Relaxed structures: Cmcm KCuO2(110) on P-3m1 ZrS2(0001)

2 cells of KCuO2(110) on 6 of ZrS2(0001), with [1-10] along [1-100]; the film is strained by +3.0% and +2.0% in the plane and −4.2% along its normal. The learned potential PET-MAD placed the film on the substrate, for up to three pairs of terminations. DFT then relaxed up to 6 Å on each side of the interface, with the rest of the substrate held and the rest of the film rigid, and the same atoms of each slab alone.

The interface (24 Cu, 24 K, 48 O, 48 S and 24 Zr atoms), relaxed in r2SCAN+rVV10:
168
Lattice="0 6.3703 0 -11.0336 0 0 0 0 60.48" pbc="T T F"
S -9.196 1.054 7.905
S -5.518 1.054 7.905
S -1.84 1.054 7.905
S -7.357 4.239 7.905
S -3.679 4.239 7.905
S -0.001 4.239 7.905
Zr -9.198 3.173 9.343
Zr -5.521 3.173 9.343
Zr -1.843 3.173 9.343
Zr -7.359 6.358 9.343
Zr -3.682 6.358 9.343
Zr -0.004 6.358 9.343
S -7.356 2.119 10.777
S -3.678 2.119 10.777
S 0 2.119 10.777
S -9.195 5.305 10.777
S -5.517 5.305 10.777
S -1.839 5.305 10.777
S -9.195 1.062 13.699
S -5.517 1.062 13.699
S -1.839 1.062 13.699
S -7.356 4.247 13.699
S -3.678 4.247 13.699
S 0 4.247 13.699
Zr -7.356 0 15.14
Zr -3.678 0 15.14
Zr 0 0 15.14
Zr -9.195 3.185 15.14
Zr -5.517 3.185 15.14
Zr -1.839 3.185 15.14
S -7.356 2.123 16.58
S -3.678 2.123 16.58
S 0 2.123 16.58
S -9.195 5.309 16.58
S -5.517 5.309 16.58
S -1.839 5.309 16.58
S -9.195 1.062 19.555
S -5.517 1.062 19.555
S -1.839 1.062 19.555
S -7.356 4.247 19.555
S -3.678 4.247 19.555
S 0 4.247 19.555
Zr -7.356 0 20.996
Zr -3.678 0 20.996
Zr 0 0 20.996
Zr -9.195 3.185 20.996
Zr -5.517 3.185 20.996
Zr -1.839 3.185 20.996
S -7.356 2.123 22.437
S -3.678 2.123 22.437
S 0 2.123 22.437
S -9.195 5.309 22.437
S -5.517 5.309 22.437
S -1.839 5.309 22.437
S -9.194 1.083 25.396
S -5.514 1.072 25.416
S -1.856 1.085 25.413
S -7.351 4.263 25.409
S -3.681 4.266 25.428
S -0.014 4.257 25.407
Zr -7.367 0.02 26.841
Zr -0.001 0.019 26.814
Zr -9.194 3.215 26.842
Zr -3.678 0.022 26.866
Zr -5.519 3.189 26.855
Zr -1.852 3.203 26.871
S -7.371 2.144 28.297
S -3.685 2.141 28.325
S -11.025 2.153 28.274
S -9.206 5.336 28.301
S -5.528 5.314 28.303
S -1.829 5.336 28.314
K -5.934 0.733 30.925
K -0.45 0.669 30.984
O -10.074 2.759 31.739
O -7.339 2.771 31.744
O -4.562 2.772 31.744
O -1.829 2.76 31.738
Cu -5.951 3.932 31.948
Cu -0.434 3.911 31.965
Cu -8.71 3.953 31.967
Cu -3.193 3.953 31.972
O -7.313 5.124 32.22
O -4.589 5.123 32.23
O -10.11 5.105 32.252
O -1.793 5.103 32.262
K -8.704 0.865 33.088
K -3.199 0.866 33.096
K -5.955 5.26 34.729
K -0.437 5.26 34.741
O -10.067 1.048 35.501
O -7.357 1.048 35.503
O -4.551 1.048 35.502
O -1.841 1.048 35.504
Cu -8.713 2.217 35.892
Cu -5.954 2.171 35.854
Cu -3.196 2.217 35.892
Cu -0.437 2.171 35.854
O -10.115 3.35 36.25
O -4.598 3.35 36.25
O -7.31 3.349 36.254
O -1.794 3.349 36.254
K -8.713 5.527 36.993
K -3.196 5.527 36.993
K -5.954 3.691 38.615
K -0.438 3.691 38.615
O -10.069 5.867 39.354
O -7.355 5.867 39.358
O -4.553 5.867 39.354
O -1.838 5.867 39.358
Cu -5.954 0.629 39.716
Cu -0.437 0.629 39.716
Cu -8.713 0.675 39.754
Cu -3.196 0.675 39.754
O -10.115 1.808 40.111
O -7.31 1.807 40.116
O -4.598 1.808 40.111
O -1.794 1.807 40.116
K -8.713 3.985 40.855
K -3.196 3.985 40.855
K -5.954 2.149 42.476
K -0.438 2.149 42.476
O -10.069 4.325 43.216
O -7.355 4.325 43.219
O -4.553 4.325 43.216
O -1.838 4.325 43.219
Cu -8.713 5.504 43.616
Cu -5.954 5.457 43.577
Cu -3.196 5.504 43.616
Cu -0.437 5.457 43.577
O -10.115 0.266 43.973
O -7.31 0.265 43.977
O -4.598 0.266 43.973
O -1.794 0.265 43.977
K -8.713 2.443 44.717
K -3.196 2.443 44.717
K -5.954 0.607 46.338
K -0.438 0.607 46.338
O -10.069 2.783 47.078
O -7.355 2.783 47.081
O -4.553 2.783 47.078
O -1.838 2.783 47.081
Cu -5.954 3.915 47.439
Cu -0.437 3.915 47.439
Cu -8.713 3.962 47.477
Cu -3.196 3.962 47.477
O -10.115 5.094 47.835
O -7.31 5.094 47.839
O -4.598 5.094 47.835
O -1.794 5.094 47.839
K -8.712 0.863 48.637
K -3.195 0.863 48.637
K -5.952 5.139 50.259
K -0.435 5.139 50.259
O -10.077 0.869 51.223
O -7.345 0.869 51.227
O -4.56 0.869 51.223
O -1.828 0.869 51.227
Cu -5.952 2.041 51.459
Cu -0.435 2.041 51.459
Cu -8.71 2.069 51.47
Cu -3.194 2.069 51.47
O -10.104 3.236 51.662
O -7.315 3.235 51.664
O -4.588 3.236 51.662
O -1.799 3.235 51.664
K -8.71 5.289 52.481
K -3.193 5.289 52.481

The strained slab of Cmcm KCuO2(110) alone (24 Cu, 24 K and 48 O atoms), relaxed in r2SCAN+rVV10:
96
Lattice="0 6.3703 0 -11.0336 0 0 0 0 35.84" pbc="T T F"
K -5.95 0.73 7.13
K -0.433 0.73 7.13
O -10.075 2.771 7.926
O -7.341 2.771 7.927
O -4.558 2.771 7.926
O -1.824 2.771 7.927
Cu -5.95 3.934 8.139
Cu -0.433 3.934 8.139
Cu -8.709 3.963 8.152
Cu -3.191 3.964 8.152
O -10.106 5.135 8.399
O -7.311 5.135 8.399
O -4.589 5.135 8.399
O -1.794 5.135 8.399
K -8.709 0.871 9.318
K -3.192 0.871 9.318
K -5.955 5.166 10.948
K -0.437 5.166 10.949
O -10.068 0.944 11.747
O -7.358 0.944 11.749
O -4.551 0.944 11.747
O -1.841 0.944 11.749
Cu -8.713 2.109 12.149
Cu -5.954 2.063 12.111
Cu -3.196 2.109 12.149
Cu -0.438 2.063 12.111
O -10.115 3.242 12.507
O -7.311 3.241 12.511
O -4.598 3.242 12.507
O -1.794 3.241 12.511
K -8.713 5.418 13.25
K -3.196 5.418 13.25
K -5.955 3.583 14.872
K -0.438 3.583 14.872
O -10.07 5.759 15.611
O -7.356 5.759 15.615
O -4.553 5.759 15.611
O -1.839 5.759 15.615
Cu -5.954 0.521 15.972
Cu -0.438 0.521 15.972
Cu -8.713 0.567 16.011
Cu -3.196 0.567 16.011
O -10.115 1.7 16.368
O -7.311 1.699 16.372
O -4.598 1.7 16.368
O -1.794 1.699 16.372
K -8.713 3.877 17.112
K -3.196 3.877 17.112
K -5.955 2.041 18.733
K -0.438 2.041 18.733
O -10.07 4.217 19.473
O -7.356 4.217 19.476
O -4.553 4.217 19.473
O -1.839 4.217 19.476
Cu -5.954 5.349 19.834
Cu -0.438 5.349 19.834
Cu -8.713 5.395 19.872
Cu -3.196 5.395 19.872
O -10.115 0.158 20.23
O -7.311 0.157 20.234
O -4.598 0.158 20.23
O -1.794 0.157 20.234
K -8.713 2.334 20.973
K -3.196 2.334 20.973
K -5.955 0.499 22.595
K -0.438 0.499 22.595
O -10.07 2.675 23.334
O -7.356 2.675 23.338
O -4.553 2.675 23.334
O -1.839 2.675 23.338
Cu -5.954 3.807 23.696
Cu -0.438 3.807 23.696
Cu -8.713 3.853 23.734
Cu -3.196 3.853 23.734
O -10.115 4.986 24.091
O -7.311 4.985 24.096
O -4.598 4.986 24.091
O -1.794 4.985 24.096
K -8.712 0.755 24.894
K -3.196 0.755 24.894
K -5.952 5.031 26.516
K -0.435 5.031 26.516
O -10.078 0.76 27.48
O -7.345 0.761 27.483
O -4.561 0.76 27.48
O -1.828 0.761 27.483
Cu -5.952 1.933 27.716
Cu -0.435 1.933 27.716
Cu -8.711 1.961 27.727
Cu -3.194 1.961 27.727
O -10.105 3.127 27.919
O -7.316 3.127 27.921
O -4.588 3.127 27.919
O -1.799 3.127 27.921
K -8.71 5.181 28.738
K -3.193 5.181 28.738
